Relaxed surfaces of Zr2TcRu (Fm-3m)

Miller indices refer to the conventional cell with roughly a = 6.5 Å. A slab's termination, or an adsorbate's site, needn't be the most stable one. Unless it was free, the lattice is the bulk crystal's, which may come from another functional.

A (110) slab (4 Ru, 4 Tc and 8 Zr atoms), relaxed in RPBE:
16
Lattice="4.6595 0 0 0 6.5896 0 0 0 21.9893" pbc="T T F"
Zr 2.33 1.648 7.542
Zr 2.33 4.941 7.542
Tc 0 0 7.618
Ru 0 3.295 7.655
Ru 2.33 0 9.811
Zr 0 1.642 9.82
Tc 2.33 3.295 9.805
Zr 0 4.947 9.82
Tc 0 0 12.184
Zr 2.33 1.653 12.169
Ru 0 3.295 12.178
Zr 2.33 4.937 12.169
Ru 2.33 0 14.334
Zr 0 1.646 14.447
Tc 2.33 3.295 14.372
Zr 0 4.943 14.447

A (110) slab with H added as an adsorbate (1 H, 8 Ru, 8 Tc and 16 Zr atoms), relaxed in RPBE with the first 16 atoms held:
33
Lattice="4.6595 6.5896 0 -4.6595 6.5896 0 0 0 21.9893" pbc="T T F"
Zr -2.33 4.941 6.292
Zr 2.33 4.941 6.292
Zr -2.33 8.238 6.292
Zr 2.33 8.238 6.292
Tc 0 0 6.368
Ru 0 3.295 6.405
Tc 0 6.59 6.368
Ru 0 9.884 6.405
Zr 0 1.642 8.57
Tc -2.33 3.295 8.555
Tc 2.33 3.295 8.555
Zr 0 4.947 8.57
Ru -2.33 6.59 8.561
Ru 2.33 6.59 8.561
Zr 0 8.232 8.57
Zr 0 11.537 8.57
Ru 0.002 3.295 10.937
Zr -2.329 4.939 10.922
Zr 2.334 4.939 10.92
Tc -4.649 6.583 10.931
Tc 0.01 6.596 10.931
Zr -2.326 8.241 10.92
Zr 2.331 8.24 10.922
Ru 0.002 9.884 10.931
Ru -2.348 6.598 13.082
Ru 2.311 6.581 13.082
Tc -2.306 9.884 13.119
Tc 2.324 9.884 13.123
Zr 0.017 1.661 13.221
Zr 0.017 4.929 13.221
Zr 0.016 8.226 13.198
Zr 0.016 11.542 13.198
H -0.982 3.295 14.347

A (110) slab with H added as an adsorbate (1 H, 8 Ru, 8 Tc and 16 Zr atoms), relaxed in RPBE with the first 16 atoms held:
33
Lattice="4.6595 6.5896 0 -4.6595 6.5896 0 0 0 21.9893" pbc="T T F"
Zr -2.33 4.941 6.292
Zr 2.33 4.941 6.292
Zr -2.33 8.238 6.292
Zr 2.33 8.238 6.292
Tc 0 0 6.368
Ru 0 3.295 6.405
Tc 0 6.59 6.368
Ru 0 9.884 6.405
Zr 0 1.642 8.57
Tc -2.33 3.295 8.555
Tc 2.33 3.295 8.555
Zr 0 4.947 8.57
Ru -2.33 6.59 8.561
Ru 2.33 6.59 8.561
Zr 0 8.232 8.57
Zr 0 11.537 8.57
Ru 0.006 3.293 10.921
Zr -2.336 4.933 10.92
Zr 2.334 4.937 10.922
Tc -4.652 6.59 10.941
Tc -0.005 6.59 10.946
Zr -2.336 8.246 10.92
Zr 2.334 8.243 10.922
Ru 0.006 9.886 10.921
Tc 2.318 3.297 13.114
Ru -2.363 6.59 13.115
Ru 2.348 6.59 13.08
Tc 2.318 9.882 13.114
Zr 0.018 1.642 13.209
Zr -0.001 4.951 13.206
Zr -0.001 8.228 13.206
Zr 0.018 11.537 13.209
H -1.061 6.59 14.33

A (110) slab with H added as an adsorbate (1 H, 8 Ru, 8 Tc and 16 Zr atoms), relaxed in RPBE with the first 16 atoms held:
33
Lattice="4.6595 6.5896 0 -4.6595 6.5896 0 0 0 21.9893" pbc="T T F"
Zr -2.33 4.941 6.292
Zr 2.33 4.941 6.292
Zr -2.33 8.238 6.292
Zr 2.33 8.238 6.292
Tc 0 0 6.368
Ru 0 3.295 6.405
Tc 0 6.59 6.368
Ru 0 9.884 6.405
Zr 0 1.642 8.57
Tc -2.33 3.295 8.555
Tc 2.33 3.295 8.555
Zr 0 4.947 8.57
Ru -2.33 6.59 8.561
Ru 2.33 6.59 8.561
Zr 0 8.232 8.57
Zr 0 11.537 8.57
Ru -0.006 3.294 10.933
Zr -2.33 4.946 10.904
Zr 2.329 4.931 10.902
Tc 0.005 6.592 10.942
Tc 4.655 6.593 10.942
Zr -2.33 8.243 10.917
Zr 2.329 8.244 10.923
Ru 0.006 9.885 10.933
Tc 2.331 3.311 13.106
Ru -2.33 6.555 13.078
Ru 2.328 6.582 13.128
Zr 0.024 1.645 13.209
Tc -2.329 3.307 13.162
Zr 0.006 4.945 13.206
Zr -0.024 8.234 13.207
Zr -0.008 11.538 13.206
H 2.374 8.22 14.054

A (110) slab with H added as an adsorbate (1 H, 8 Ru, 8 Tc and 16 Zr atoms), relaxed in RPBE with the first 16 atoms held:
33
Lattice="4.6595 6.5896 0 -4.6595 6.5896 0 0 0 21.9893" pbc="T T F"
Zr -2.33 4.941 6.292
Zr 2.33 4.941 6.292
Zr -2.33 8.238 6.292
Zr 2.33 8.238 6.292
Tc 0 0 6.368
Ru 0 3.295 6.405
Tc 0 6.59 6.368
Ru 0 9.884 6.405
Zr 0 1.642 8.57
Tc -2.33 3.295 8.555
Tc 2.33 3.295 8.555
Zr 0 4.947 8.57
Ru -2.33 6.59 8.561
Ru 2.33 6.59 8.561
Zr 0 8.232 8.57
Zr 0 11.537 8.57
Ru 0 3.295 10.924
Zr -2.33 4.905 10.897
Zr 2.33 4.948 10.938
Tc -4.63 6.59 10.948
Tc -0.03 6.59 10.948
Zr 2.33 8.231 10.938
Zr -2.33 8.274 10.897
Ru 0 9.884 10.924
Tc 2.33 3.333 13.107
Ru -2.33 6.59 13.149
Ru 2.33 6.59 13.073
Tc 2.33 9.846 13.107
Zr 0.057 1.633 13.221
Zr -0.057 4.957 13.221
Zr -0.057 8.222 13.221
Zr 0.057 11.546 13.221
H -2.33 6.59 14.822

A (110) slab (8 Ru, 8 Tc and 16 Zr atoms), relaxed in RPBE with the first 16 atoms held:
32
Lattice="4.6595 6.5896 0 -4.6595 6.5896 0 0 0 21.9893" pbc="T T F"
Zr -2.33 4.941 6.292
Zr 2.33 4.941 6.292
Zr -2.33 8.238 6.292
Zr 2.33 8.238 6.292
Tc 0 0 6.368
Ru 0 3.295 6.405
Tc 0 6.59 6.368
Ru 0 9.884 6.405
Zr 0 1.642 8.57
Tc -2.33 3.295 8.555
Tc 2.33 3.295 8.555
Zr 0 4.947 8.57
Ru -2.33 6.59 8.561
Ru 2.33 6.59 8.561
Zr 0 8.232 8.57
Zr 0 11.537 8.57
Tc 0.001 0 10.937
Ru -0.001 3.295 10.928
Zr -2.33 4.937 10.921
Zr 2.329 4.937 10.921
Tc 0.001 6.59 10.937
Zr -2.331 8.242 10.921
Zr 2.329 8.242 10.921
Ru -0.001 9.884 10.929
Tc 2.323 3.295 13.121
Ru -2.33 6.59 13.087
Ru 2.329 6.589 13.087
Tc 2.326 9.884 13.12
Zr 0 1.644 13.198
Zr 0 4.945 13.198
Zr 0 8.234 13.196
Zr 0 11.534 13.196
